Relaxed structures from a DFT study of Pb on Si's site at the 30° Shockley partial in Si (Fd-3m)

They can include metastable forms and reference structures, such as a clean host or a free molecule. Learned potentials proposed many of the starting structures, and made any amorphous part.

The defect in the dipole's cell (PbSi575), relaxed in r2SCAN:
576
Lattice="20.5541 -18.8822 0.9265 19.5229 18.8822 -0.7957 0 0 15.3992" pbc="T T T"
Si 12.009 9.03 -0.319
Si 27.557 9.824 -0.265
Si 16.499 5.895 -0.151
Si 25.38 6.669 -0.176
Si 25.355 9.018 -0.185
Si 14.244 9.812 -0.203
Si 14.262 12.179 -0.181
Si 16.547 3.541 -0.085
Si 23.225 3.53 -0.073
Si 23.171 5.882 -0.126
Si 18.726 6.67 -0.123
Si 18.708 9.026 -0.138
Si 20.931 9.806 -0.134
Si 20.939 12.162 -0.105
Si 23.159 12.946 -0.131
Si 16.503 12.954 -0.116
Si 23.194 15.301 -0.065
Si 21.017 2.742 -0.047
Si 16.56 15.312 -0.042
Si 18.802 16.105 -0.017
Si 12.378 -0.41 0.14
Si 18.912 -0.394 0.081
Si 14.549 0.391 0.067
Si 21.117 0.389 0.06
Si 12.42 -2.777 0.266
Si 25.758 -2.746 0.252
Si 28.093 -6.659 0.403
Si 10.285 -6.035 0.435
Si 10.283 -3.727 0.436
Si 30.33 -3.442 0.444
Si 30.327 -5.834 0.503
Si 8.046 -6.728 0.555
Si 5.879 -2.779 0.671
Si 32.6 -2.715 0.829
Si 5.955 -0.4 0.848
Si 3.79 0.396 0.938
Si 39.552 -0.41 1.067
Si 37.361 0.396 1.12
Si 4.072 2.745 1.155
Si 6.337 3.525 1.242
Si 32.821 -0.375 1.282
Si 6.384 5.89 1.317
Si 33.115 3.607 1.433
Si 33.131 5.946 1.479
Si 8.633 6.647 1.516
Si 28.697 6.716 1.607
Si 28.678 9.054 1.628
Si 10.891 9.842 1.574
Si 9.186 -0.626 1.717
Si 10.951 2.694 1.681
Si 30.906 2.874 1.651
Si 13.139 5.881 1.681
Si 26.502 5.895 1.736
Si 15.361 9.033 1.738
Si 13.174 3.517 1.762
Si 26.547 3.542 1.787
Si 19.842 5.883 1.81
Si 15.368 6.672 1.759
Si 22.059 6.664 1.8
Si 22.036 9.017 1.788
Si 17.593 9.811 1.784
Si 24.251 9.798 1.751
Si 24.253 12.146 1.776
Si 17.608 12.17 1.813
Si 19.838 12.953 1.829
Si 28.83 -0.377 1.943
Si 24.478 0.391 1.938
Si 24.349 2.745 1.851
Si 17.677 2.753 1.859
Si 19.896 3.529 1.867
Si 19.888 15.309 1.901
Si 22.113 16.104 1.884
Si 15.595 -0.398 2.04
Si 22.272 -0.398 1.976
Si 11.246 0.367 2.037
Si 17.797 0.403 1.998
Si 17.965 -16.117 2.096
Si 20.191 -15.323 2.078
Si 20.242 -12.965 2.149
Si 20.177 -3.531 2.112
Si 15.723 -2.752 2.127
Si 22.395 -2.751 2.117
Si 15.819 -12.158 2.204
Si 22.473 -12.184 2.166
Si 15.817 -9.809 2.229
Si 22.49 -9.821 2.174
Si 18.035 -9.027 2.194
Si 24.726 -9.041 2.242
Si 18.016 -6.673 2.18
Si 24.712 -6.678 2.221
Si 13.568 -5.904 2.241
Si 20.233 -5.888 2.171
Si 13.525 -3.551 2.191
Si 26.903 -3.526 2.218
Si 11.373 -9.066 2.342
Si 26.943 -5.889 2.3
Si 9.169 -2.885 2.328
Si 29.127 -2.703 2.299
Si 30.891 0.615 2.261
Si 29.222 -9.852 2.393
Si 11.372 -6.728 2.37
Si 31.455 -6.657 2.462
Si 6.941 -5.958 2.5
Si 6.961 -3.621 2.547
Si 33.703 -5.903 2.661
Si 33.746 -3.539 2.736
Si 7.257 0.362 2.697
Si 36.014 -2.774 2.817
Si 2.718 -0.41 2.86
Si 0.526 0.395 2.912
Si 36.29 -0.419 3.038
Si 34.125 0.381 3.131
Si 7.479 2.703 3.151
Si 34.198 2.762 3.308
Si 32.022 6.715 3.422
Si 9.749 3.433 3.537
Si 29.79 3.716 3.542
Si 9.756 5.824 3.477
Si 29.783 6.024 3.543
Si 11.998 9.031 3.532
Si 11.991 6.65 3.578
Si 27.578 9.809 3.584
Si 14.318 2.738 3.728
Si 27.652 2.769 3.713
Si 16.495 5.887 3.7
Si 23.182 5.883 3.722
Si 18.721 6.667 3.727
Si 25.392 6.674 3.67
Si 18.707 9.024 3.711
Si 25.366 9.023 3.664
Si 14.234 9.816 3.651
Si 20.931 9.807 3.716
Si 14.254 12.185 3.675
Si 20.945 12.164 3.743
Si 23.168 12.949 3.717
Si 16.496 12.955 3.741
Si 27.697 0.402 3.839
Si 21.026 2.746 3.8
Si 16.542 3.53 3.767
Si 23.235 3.53 3.774
Si 16.548 15.314 3.818
Si 23.215 15.307 3.78
Si 18.788 16.105 3.84
Si 18.95 -0.376 3.911
Si 25.524 -0.397 3.912
Si 14.438 0.388 3.948
Si 21.16 0.395 3.897
Si 21.277 -16.12 3.995
Si 16.882 -15.317 4.045
Si 23.528 -15.348 4.009
Si 19.046 -2.723 4.013
Si 12.226 -0.429 4.047
Si 16.914 -12.96 4.11
Si 23.591 -12.999 4.076
Si 19.134 -12.177 4.081
Si 19.144 -9.821 4.115
Si 14.684 -9.029 4.149
Si 21.371 -9.035 4.075
Si 21.354 -6.674 4.105
Si 16.901 -5.891 4.105
Si 23.579 -5.894 4.128
Si 16.846 -3.536 4.051
Si 23.525 -3.537 4.065
Si 12.415 -2.775 4.122
Si 25.746 -2.744 4.105
Si 25.826 -12.192 4.157
Si 12.488 -9.836 4.236
Si 25.885 -9.821 4.163
Si 14.689 -6.679 4.154
Si 28.114 -9.039 4.287
Si 28.097 -6.659 4.25
Si 10.243 -5.916 4.292
Si 30.334 -5.839 4.348
Si 10.225 -3.555 4.3
Si 30.346 -3.451 4.286
Si 8.045 -6.727 4.407
Si 5.918 -2.794 4.513
Si 6.133 -0.433 4.636
Si 32.629 -2.736 4.657
Si 3.925 0.387 4.746
Si 30.935 0.611 4.716
Si 32.984 -0.407 5.026
Si 39.492 -0.409 4.958
Si 37.298 0.393 5.022
Si 4.086 2.751 5.003
Si 6.348 3.516 5.077
Si 6.39 5.885 5.158
Si 33.13 3.61 5.253
Si 33.135 5.947 5.323
Si 30.93 2.863 5.372
Si 8.635 6.646 5.363
Si 10.88 9.843 5.43
Si 10.923 2.68 5.545
Si 13.128 5.87 5.534
Si 28.696 6.721 5.507
Si 28.683 9.057 5.505
Si 13.158 3.502 5.616
Si 26.543 3.549 5.638
Si 26.499 5.9 5.594
Si 15.361 6.663 5.609
Si 22.062 6.664 5.646
Si 15.358 9.026 5.585
Si 22.037 9.016 5.636
Si 17.591 9.806 5.633
Si 24.252 9.796 5.599
Si 24.249 12.144 5.629
Si 28.988 -0.356 5.691
Si 24.345 2.749 5.709
Si 17.683 2.75 5.708
Si 19.9 3.53 5.714
Si 19.845 5.883 5.657
Si 17.612 12.165 5.659
Si 19.841 12.951 5.676
Si 19.895 15.308 5.744
Si 22.123 16.105 5.724
Si 15.631 -0.398 5.845
Si 17.826 0.399 5.823
Si 24.446 0.397 5.832
Si 20.182 -15.321 5.935
Si 22.593 -9.889 5.874
Si 20.162 -3.496 5.945
Si 22.249 -0.394 5.854
Si 17.952 -16.12 5.955
Si 20.233 -12.962 6
Si 15.82 -12.158 6.048
Si 22.484 -12.221 5.992
Si 17.987 -9.026 6.018
Si 18.01 -6.669 6.037
Si 20.214 -5.838 5.995
Si 13.533 -3.556 6.04
Si 15.729 -2.752 5.968
Si 22.392 -2.745 5.969
Si 11.089 0.348 5.987
Si 15.783 -9.806 6.059
Si 24.769 -9.036 6.066
Si 24.714 -6.668 6.068
Si 13.573 -5.908 6.084
Si 26.95 -5.878 6.146
Si 26.92 -3.508 6.064
Si 29.156 -2.689 6.134
Si 11.381 -9.068 6.173
Si 11.377 -6.732 6.171
Si 29.209 -9.853 6.25
Si 31.447 -6.656 6.317
Si 9.143 -2.875 6.306
Si 6.936 -5.961 6.354
Si 6.944 -3.624 6.425
Si 33.692 -5.897 6.52
Si 33.73 -3.529 6.603
Si 35.994 -2.766 6.677
Si 2.778 -0.408 6.657
Si 0.586 0.398 6.722
Si 7.091 0.392 6.651
Si 36.151 -0.402 6.935
Si 9.142 -0.623 6.961
Si 33.938 0.41 7.043
Si 7.449 2.722 7.022
Si 34.145 2.768 7.166
Si 9.748 5.83 7.331
Si 32.029 6.717 7.272
Si 9.733 3.442 7.393
Si 29.854 3.548 7.379
Si 29.831 5.908 7.386
Si 11.986 6.651 7.428
Si 11.997 9.03 7.381
Si 27.564 9.824 7.434
Si 16.5 5.891 7.548
Si 25.382 6.67 7.523
Si 25.361 9.019 7.515
Si 14.236 9.812 7.497
Si 14.26 12.179 7.519
Si 27.859 0.43 7.632
Si 14.331 2.738 7.574
Si 27.664 2.773 7.556
Si 16.55 3.536 7.614
Si 23.227 3.532 7.627
Si 23.172 5.883 7.574
Si 18.726 6.669 7.576
Si 18.708 9.025 7.561
Si 20.931 9.806 7.565
Si 20.94 12.163 7.595
Si 23.159 12.947 7.568
Si 16.502 12.953 7.584
Si 23.194 15.303 7.634
Si 25.647 -0.377 7.73
Si 21.019 2.743 7.652
Si 16.559 15.312 7.658
Si 18.802 16.105 7.683
Si 21.29 -16.116 7.84
Si 12.379 -0.411 7.839
Si 18.912 -0.389 7.781
Si 14.551 0.39 7.767
Si 21.118 0.39 7.76
Si 16.844 -15.343 7.9
Si 23.531 -15.326 7.864
Si 23.588 -12.965 7.94
Si 19.095 -12.221 7.937
Si 21.352 -6.45 7.949
Si 16.839 -3.532 7.904
Si 23.556 -3.497 7.913
Si 19.045 -2.74 7.879
Si 16.881 -12.995 7.963
Si 25.831 -12.198 8.005
Si 18.934 -9.891 7.965
Si 25.849 -9.83 8.029
Si 14.698 -9.032 8.015
Pb 21.369 -9.031 7.973
Si 14.678 -6.683 8.008
Si 16.887 -5.886 7.957
Si 23.611 -5.844 7.98
Si 12.422 -2.779 7.965
Si 25.777 -2.72 7.953
Si 12.486 -9.819 8.094
Si 28.087 -9.041 8.147
Si 28.088 -6.66 8.102
Si 10.287 -6.036 8.135
Si 10.284 -3.728 8.135
Si 30.328 -3.444 8.143
Si 30.324 -5.836 8.203
Si 8.048 -6.728 8.254
Si 5.878 -2.776 8.37
Si 32.598 -2.719 8.53
Si 5.953 -0.395 8.549
Si 3.788 0.405 8.641
Si 39.552 -0.41 8.767
Si 37.361 0.395 8.82
Si 4.067 2.758 8.864
Si 6.335 3.527 8.944
Si 32.818 -0.38 8.984
Si 6.381 5.891 9.021
Si 33.112 3.605 9.134
Si 33.128 5.944 9.181
Si 8.63 6.648 9.218
Si 28.699 6.717 9.308
Si 28.684 9.055 9.331
Si 10.88 9.842 9.277
Si 9.186 -0.626 9.416
Si 10.951 2.694 9.379
Si 30.904 2.873 9.352
Si 13.137 5.881 9.379
Si 26.504 5.897 9.437
Si 15.359 9.032 9.435
Si 24.253 9.798 9.449
Si 13.174 3.517 9.461
Si 26.549 3.545 9.487
Si 19.843 5.882 9.51
Si 15.368 6.67 9.457
Si 22.06 6.664 9.5
Si 22.038 9.017 9.486
Si 17.591 9.81 9.482
Si 24.254 12.146 9.474
Si 17.608 12.17 9.512
Si 19.837 12.953 9.528
Si 28.83 -0.376 9.642
Si 24.481 0.396 9.638
Si 17.678 2.749 9.562
Si 24.351 2.749 9.552
Si 19.897 3.529 9.567
Si 19.887 15.309 9.601
Si 22.113 16.104 9.583
Si 15.596 -0.397 9.741
Si 22.274 -0.393 9.677
Si 11.246 0.367 9.736
Si 17.799 0.398 9.704
Si 17.963 -16.119 9.796
Si 20.191 -15.321 9.78
Si 20.165 -3.496 9.832
Si 15.724 -2.751 9.828
Si 22.397 -2.744 9.819
Si 20.238 -12.962 9.855
Si 15.814 -12.161 9.906
Si 22.489 -12.223 9.897
Si 17.984 -9.028 9.918
Si 18.012 -6.67 9.875
Si 24.709 -6.675 9.926
Si 13.568 -5.905 9.943
Si 20.216 -5.839 9.894
Si 13.526 -3.552 9.892
Si 26.906 -3.523 9.92
Si 15.78 -9.809 9.95
Si 11.381 -9.065 10.049
Si 24.774 -9.041 9.974
Si 26.942 -5.888 10.001
Si 9.17 -2.886 10.027
Si 29.129 -2.702 10.001
Si 30.89 0.614 9.964
Si 22.596 -9.893 10.074
Si 29.206 -9.851 10.102
Si 11.373 -6.728 10.071
Si 31.452 -6.658 10.162
Si 6.942 -5.959 10.199
Si 6.962 -3.621 10.245
Si 33.701 -5.905 10.361
Si 33.745 -3.541 10.437
Si 7.257 0.362 10.397
Si 36.013 -2.774 10.517
Si 2.718 -0.41 10.56
Si 0.526 0.395 10.613
Si 36.29 -0.42 10.739
Si 34.125 0.381 10.83
Si 7.48 2.703 10.852
Si 34.198 2.762 11.008
Si 32.022 6.715 11.126
Si 9.749 3.432 11.236
Si 29.79 3.716 11.244
Si 9.756 5.824 11.177
Si 29.783 6.024 11.245
Si 11.997 9.031 11.231
Si 11.991 6.65 11.277
Si 14.234 9.816 11.349
Si 27.579 9.809 11.284
Si 14.318 2.738 11.427
Si 27.652 2.769 11.414
Si 16.495 5.887 11.399
Si 23.182 5.883 11.422
Si 18.721 6.667 11.426
Si 25.392 6.674 11.371
Si 18.707 9.024 11.409
Si 25.366 9.023 11.364
Si 20.931 9.807 11.414
Si 14.254 12.184 11.374
Si 20.945 12.164 11.442
Si 23.168 12.948 11.415
Si 16.496 12.955 11.44
Si 27.696 0.402 11.539
Si 21.026 2.746 11.501
Si 16.542 3.53 11.466
Si 23.235 3.53 11.475
Si 16.548 15.314 11.517
Si 23.216 15.305 11.478
Si 18.788 16.105 11.54
Si 18.95 -0.375 11.626
Si 25.524 -0.397 11.612
Si 14.438 0.388 11.648
Si 21.16 0.395 11.6
Si 21.277 -16.12 11.698
Si 16.882 -15.317 11.745
Si 23.528 -15.349 11.736
Si 19.046 -2.722 11.741
Si 12.226 -0.429 11.746
Si 16.913 -12.96 11.811
Si 23.591 -13 11.815
Si 19.134 -12.177 11.788
Si 19.144 -9.821 11.812
Si 21.355 -6.674 11.801
Si 16.901 -5.89 11.804
Si 23.579 -5.894 11.834
Si 16.846 -3.535 11.753
Si 23.525 -3.537 11.765
Si 12.415 -2.775 11.823
Si 25.746 -2.744 11.806
Si 25.826 -12.192 11.865
Si 25.885 -9.822 11.904
Si 14.684 -9.028 11.879
Si 21.371 -9.034 11.863
Si 14.689 -6.679 11.857
Si 12.488 -9.836 11.953
Si 28.114 -9.04 12.014
Si 28.098 -6.659 11.953
Si 10.243 -5.916 11.992
Si 30.335 -5.838 12.049
Si 10.225 -3.555 11.999
Si 30.347 -3.45 11.988
Si 8.045 -6.728 12.106
Si 5.92 -2.798 12.212
Si 6.137 -0.438 12.336
Si 32.63 -2.733 12.359
Si 3.929 0.377 12.449
Si 30.936 0.611 12.419
Si 32.986 -0.403 12.729
Si 39.492 -0.41 12.658
Si 37.3 0.395 12.722
Si 4.093 2.735 12.713
Si 6.351 3.514 12.779
Si 6.393 5.883 12.863
Si 33.133 3.612 12.954
Si 33.137 5.949 13.025
Si 30.932 2.864 13.074
Si 8.638 6.644 13.065
Si 10.89 9.844 13.134
Si 10.924 2.68 13.244
Si 13.129 5.87 13.232
Si 28.693 6.72 13.208
Si 28.678 9.057 13.208
Si 13.159 3.502 13.315
Si 26.541 3.546 13.338
Si 26.497 5.898 13.294
Si 15.362 6.664 13.307
Si 22.061 6.664 13.346
Si 15.36 9.026 13.282
Si 22.035 9.016 13.335
Si 17.592 9.806 13.331
Si 24.25 9.796 13.298
Si 24.249 12.144 13.329
Si 28.987 -0.358 13.392
Si 24.343 2.745 13.41
Si 17.681 2.755 13.411
Si 19.899 3.531 13.415
Si 19.844 5.884 13.357
Si 17.612 12.164 13.358
Si 19.841 12.95 13.375
Si 19.894 15.306 13.443
Si 22.122 16.099 13.423
Si 15.63 -0.398 13.546
Si 17.823 0.405 13.529
Si 24.443 0.392 13.533
Si 20.184 -15.322 13.636
Si 22.246 -0.399 13.555
Si 17.954 -16.117 13.655
Si 20.237 -12.964 13.705
Si 22.469 -12.179 13.722
Si 18.036 -9.026 13.742
Si 18.014 -6.673 13.731
Si 20.231 -5.889 13.72
Si 13.532 -3.555 13.741
Si 20.173 -3.532 13.665
Si 15.728 -2.752 13.67
Si 22.39 -2.752 13.671
Si 11.089 0.348 13.686
Si 15.824 -12.155 13.75
Si 15.818 -9.807 13.779
Si 22.49 -9.817 13.771
Si 24.727 -9.034 13.797
Si 24.718 -6.671 13.773
Si 13.573 -5.907 13.786
Si 26.953 -5.879 13.847
Si 26.919 -3.51 13.764
Si 29.155 -2.69 13.834
Si 11.374 -9.068 13.879
Si 11.376 -6.731 13.873
Si 29.223 -9.855 13.96
Si 31.45 -6.655 14.017
Si 9.143 -2.876 14.005
Si 6.935 -5.963 14.054
Si 6.944 -3.627 14.124
Si 33.695 -5.896 14.22
Si 33.732 -3.528 14.303
Si 35.995 -2.765 14.377
Si 2.778 -0.417 14.356
Si 0.587 0.394 14.421
Si 7.093 0.389 14.351
Si 36.153 -0.401 14.634
Si 9.143 -0.624 14.661
Si 33.946 0.42 14.743
Si 7.454 2.718 14.722
Si 34.159 2.782 14.865
Si 9.753 5.828 15.031
Si 32.027 6.716 14.972
Si 9.737 3.44 15.093
Si 29.85 3.544 15.079
Si 29.829 5.904 15.086
Si 11.99 6.65 15.128
Si 27.849 0.419 15.332
Si 14.33 2.739 15.274
Si 27.66 2.764 15.256
Si 25.636 -0.396 15.43
Si 21.292 -16.12 15.539
Si 16.862 -15.318 15.599
Si 23.533 -15.332 15.562
Si 23.585 -12.971 15.639
Si 19.131 -12.175 15.637
Si 16.84 -3.537 15.604
Si 23.532 -3.535 15.612
Si 19.047 -2.748 15.578
Si 16.908 -12.96 15.663
Si 25.828 -12.196 15.705
Si 19.144 -9.817 15.664
Si 25.853 -9.825 15.73
Si 14.704 -9.034 15.714
Si 21.37 -9.033 15.669
Si 14.681 -6.683 15.708
Si 21.355 -6.674 15.652
Si 16.893 -5.892 15.656
Si 23.582 -5.893 15.68
Si 12.489 -9.82 15.794
Si 28.093 -9.041 15.848
